Relaxed surfaces of N11Ta12Ag13 (P-6m2)

Miller indices refer to the conventional cell with roughly a = 2.9 Å, c = 64.9 Å. A slab's termination, or an adsorbate's site, needn't be the most stable one. Unless it was free, the lattice is the bulk crystal's, which may come from another functional.

A (0001) slab with O added as an adsorbate (Ag39N33OTa36), relaxed in r2SCAN with the first 102 atoms held:
109
Lattice="0 5.0744 0 -4.3946 2.5372 0 0 0 77.3136" pbc="T T F"
Ag -2.93 1.691 6.209
Ag 0 1.691 6.209
Ag -1.465 4.229 6.209
Ag 0 0 8.549
Ag -1.465 2.537 8.549
Ag -2.93 5.074 8.549
Ag -1.465 0.846 10.902
Ag -2.93 3.383 10.902
Ag 0 3.383 10.902
Ag -2.93 1.691 13.252
Ag 0 1.691 13.252
Ag -1.465 4.229 13.252
Ag 0 0 15.608
Ag -1.465 2.537 15.608
Ag -2.93 5.074 15.608
Ag -2.93 1.691 17.963
Ag 0 1.691 17.963
Ag -1.465 4.229 17.963
Ag -1.465 0.846 20.314
Ag -2.93 3.383 20.314
Ag 0 3.383 20.314
Ag 0 0 22.664
Ag -1.465 2.537 22.664
Ag -2.93 5.074 22.664
Ag -2.93 1.691 25.016
Ag 0 1.691 25.016
Ag -1.465 4.229 25.016
Ag -1.465 0.846 27.382
Ag -2.93 3.383 27.382
Ag 0 3.383 27.382
Ag 0 0 29.742
Ag -1.465 2.537 29.742
Ag -2.93 5.074 29.742
Ta -2.93 1.691 32.118
Ta 0 1.691 32.118
Ta -1.465 4.229 32.118
N 0 0 33.58
N -1.465 2.537 33.58
N -2.93 5.074 33.58
Ta -2.93 1.691 35.005
Ta 0 1.691 35.005
Ta -1.465 4.229 35.005
N 0 0 36.452
N -1.465 2.537 36.452
N -2.93 5.074 36.452
Ta -2.93 1.691 37.894
Ta 0 1.691 37.894
Ta -1.465 4.229 37.894
N 0 0 39.338
N -1.465 2.537 39.338
N -2.93 5.074 39.338
Ta -2.93 1.691 40.781
Ta 0 1.691 40.781
Ta -1.465 4.229 40.781
N 0 0 42.224
N -1.465 2.537 42.224
N -2.93 5.074 42.224
Ta -2.93 1.691 43.667
Ta 0 1.691 43.667
Ta -1.465 4.229 43.667
N 0 0 45.111
N -1.465 2.537 45.111
N -2.93 5.074 45.111
Ta -2.93 1.691 46.554
Ta 0 1.691 46.554
Ta -1.465 4.229 46.554
N 0 0 47.998
N -1.465 2.537 47.998
N -2.93 5.074 47.998
Ta -2.93 1.691 49.441
Ta 0 1.691 49.441
Ta -1.465 4.229 49.441
N 0 0 50.884
N -1.465 2.537 50.884
N -2.93 5.074 50.884
Ta -2.93 1.691 52.328
Ta 0 1.691 52.328
Ta -1.465 4.229 52.328
N 0 0 53.771
N -1.465 2.537 53.771
N -2.93 5.074 53.771
Ta -2.93 1.691 55.215
Ta 0 1.691 55.215
Ta -1.465 4.229 55.215
N 0 0 56.657
N -1.465 2.537 56.657
N -2.93 5.074 56.657
Ta -2.93 1.691 58.101
Ta 0 1.691 58.101
Ta -1.465 4.229 58.101
N 0 0 59.544
N -1.465 2.537 59.544
N -2.93 5.074 59.544
Ta -2.93 1.691 60.991
Ta 0 1.691 60.991
Ta -1.465 4.229 60.991
N 0 0 62.415
N -1.465 2.537 62.415
N -2.93 5.074 62.415
Ta -2.93 1.691 63.878
Ta 0 1.691 63.878
Ta -1.465 4.229 63.878
Ag -0.016 0.009 66.249
Ag -1.441 2.547 66.249
Ag -2.926 5.049 66.249
Ag -1.397 0.806 68.582
Ag -0.058 3.343 68.582
Ag -2.924 3.453 68.582
O -2.925 1.689 69.754

A (0001) slab with O added as an adsorbate (Ag39N33OTa36), relaxed in r2SCAN with the first 102 atoms held:
109
Lattice="0 5.0744 0 -4.3946 2.5372 0 0 0 77.3136" pbc="T T F"
Ag -1.465 0.846 6.256
Ag -2.93 3.383 6.256
Ag 0 3.383 6.256
Ag 0 0 8.57
Ag -1.465 2.537 8.57
Ag -2.93 5.074 8.57
Ta -2.93 1.691 10.936
Ta 0 1.691 10.936
Ta -1.465 4.229 10.936
N 0 0 12.398
N -1.465 2.537 12.398
N -2.93 5.074 12.398
Ta -2.93 1.691 13.823
Ta 0 1.691 13.823
Ta -1.465 4.229 13.823
N 0 0 15.27
N -1.465 2.537 15.27
N -2.93 5.074 15.27
Ta -2.93 1.691 16.713
Ta 0 1.691 16.713
Ta -1.465 4.229 16.713
N 0 0 18.157
N -1.465 2.537 18.157
N -2.93 5.074 18.157
Ta -2.93 1.691 19.599
Ta 0 1.691 19.599
Ta -1.465 4.229 19.599
N 0 0 21.043
N -1.465 2.537 21.043
N -2.93 5.074 21.043
Ta -2.93 1.691 22.486
Ta 0 1.691 22.486
Ta -1.465 4.229 22.486
N 0 0 23.929
N -1.465 2.537 23.929
N -2.93 5.074 23.929
Ta -2.93 1.691 25.373
Ta 0 1.691 25.373
Ta -1.465 4.229 25.373
N 0 0 26.816
N -1.465 2.537 26.816
N -2.93 5.074 26.816
Ta -2.93 1.691 28.259
Ta 0 1.691 28.259
Ta -1.465 4.229 28.259
N 0 0 29.703
N -1.465 2.537 29.703
N -2.93 5.074 29.703
Ta -2.93 1.691 31.146
Ta 0 1.691 31.146
Ta -1.465 4.229 31.146
N 0 0 32.589
N -1.465 2.537 32.589
N -2.93 5.074 32.589
Ta -2.93 1.691 34.033
Ta 0 1.691 34.033
Ta -1.465 4.229 34.033
N 0 0 35.475
N -1.465 2.537 35.475
N -2.93 5.074 35.475
Ta -2.93 1.691 36.919
Ta 0 1.691 36.919
Ta -1.465 4.229 36.919
N 0 0 38.362
N -1.465 2.537 38.362
N -2.93 5.074 38.362
Ta -2.93 1.691 39.809
Ta 0 1.691 39.809
Ta -1.465 4.229 39.809
N 0 0 41.233
N -1.465 2.537 41.233
N -2.93 5.074 41.233
Ta -2.93 1.691 42.696
Ta 0 1.691 42.696
Ta -1.465 4.229 42.696
Ag 0 0 45.072
Ag -1.465 2.537 45.072
Ag -2.93 5.074 45.072
Ag -1.465 0.846 47.432
Ag -2.93 3.383 47.432
Ag 0 3.383 47.432
Ag -2.93 1.691 49.798
Ag 0 1.691 49.798
Ag -1.465 4.229 49.798
Ag 0 0 52.15
Ag -1.465 2.537 52.15
Ag -2.93 5.074 52.15
Ag -1.465 0.846 54.5
Ag -2.93 3.383 54.5
Ag 0 3.383 54.5
Ag -2.93 1.691 56.85
Ag 0 1.691 56.85
Ag -1.465 4.229 56.85
Ag 0 0 59.206
Ag -1.465 2.537 59.206
Ag -2.93 5.074 59.206
Ag -2.93 1.691 61.561
Ag 0 1.691 61.561
Ag -1.465 4.229 61.561
Ag -1.465 0.846 63.912
Ag -2.93 3.383 63.912
Ag 0 3.383 63.912
Ag -4.381 2.529 66.268
Ag -1.465 2.553 66.268
Ag -2.943 5.067 66.268
Ag -2.991 1.727 68.587
Ag -1.465 4.158 68.587
Ag -4.333 4.264 68.587
O -1.464 0.845 69.767

A (0001) slab with O added as an adsorbate (Ag39N33OTa36), relaxed in r2SCAN with the first 102 atoms held:
109
Lattice="0 5.0744 0 -4.3946 2.5372 0 0 0 77.3136" pbc="T T F"
Ag -2.93 1.691 6.209
Ag 0 1.691 6.209
Ag -1.465 4.229 6.209
Ag 0 0 8.549
Ag -1.465 2.537 8.549
Ag -2.93 5.074 8.549
Ag -1.465 0.846 10.902
Ag -2.93 3.383 10.902
Ag 0 3.383 10.902
Ag -2.93 1.691 13.252
Ag 0 1.691 13.252
Ag -1.465 4.229 13.252
Ag 0 0 15.608
Ag -1.465 2.537 15.608
Ag -2.93 5.074 15.608
Ag -2.93 1.691 17.963
Ag 0 1.691 17.963
Ag -1.465 4.229 17.963
Ag -1.465 0.846 20.314
Ag -2.93 3.383 20.314
Ag 0 3.383 20.314
Ag 0 0 22.664
Ag -1.465 2.537 22.664
Ag -2.93 5.074 22.664
Ag -2.93 1.691 25.016
Ag 0 1.691 25.016
Ag -1.465 4.229 25.016
Ag -1.465 0.846 27.382
Ag -2.93 3.383 27.382
Ag 0 3.383 27.382
Ag 0 0 29.742
Ag -1.465 2.537 29.742
Ag -2.93 5.074 29.742
Ta -2.93 1.691 32.118
Ta 0 1.691 32.118
Ta -1.465 4.229 32.118
N 0 0 33.58
N -1.465 2.537 33.58
N -2.93 5.074 33.58
Ta -2.93 1.691 35.005
Ta 0 1.691 35.005
Ta -1.465 4.229 35.005
N 0 0 36.452
N -1.465 2.537 36.452
N -2.93 5.074 36.452
Ta -2.93 1.691 37.894
Ta 0 1.691 37.894
Ta -1.465 4.229 37.894
N 0 0 39.338
N -1.465 2.537 39.338
N -2.93 5.074 39.338
Ta -2.93 1.691 40.781
Ta 0 1.691 40.781
Ta -1.465 4.229 40.781
N 0 0 42.224
N -1.465 2.537 42.224
N -2.93 5.074 42.224
Ta -2.93 1.691 43.667
Ta 0 1.691 43.667
Ta -1.465 4.229 43.667
N 0 0 45.111
N -1.465 2.537 45.111
N -2.93 5.074 45.111
Ta -2.93 1.691 46.554
Ta 0 1.691 46.554
Ta -1.465 4.229 46.554
N 0 0 47.998
N -1.465 2.537 47.998
N -2.93 5.074 47.998
Ta -2.93 1.691 49.441
Ta 0 1.691 49.441
Ta -1.465 4.229 49.441
N 0 0 50.884
N -1.465 2.537 50.884
N -2.93 5.074 50.884
Ta -2.93 1.691 52.328
Ta 0 1.691 52.328
Ta -1.465 4.229 52.328
N 0 0 53.771
N -1.465 2.537 53.771
N -2.93 5.074 53.771
Ta -2.93 1.691 55.215
Ta 0 1.691 55.215
Ta -1.465 4.229 55.215
N 0 0 56.657
N -1.465 2.537 56.657
N -2.93 5.074 56.657
Ta -2.93 1.691 58.101
Ta 0 1.691 58.101
Ta -1.465 4.229 58.101
N 0 0 59.544
N -1.465 2.537 59.544
N -2.93 5.074 59.544
Ta -2.93 1.691 60.991
Ta 0 1.691 60.991
Ta -1.465 4.229 60.991
N 0 0 62.415
N -1.465 2.537 62.415
N -2.93 5.074 62.415
Ta -2.93 1.691 63.878
Ta 0 1.691 63.878
Ta -1.465 4.229 63.878
Ag 0 0 66.245
Ag -1.465 2.537 66.247
Ag -2.93 5.074 66.247
Ag -1.509 0.871 68.6
Ag 0 3.332 68.6
Ag -2.886 3.408 68.6
O 0 0 69.823
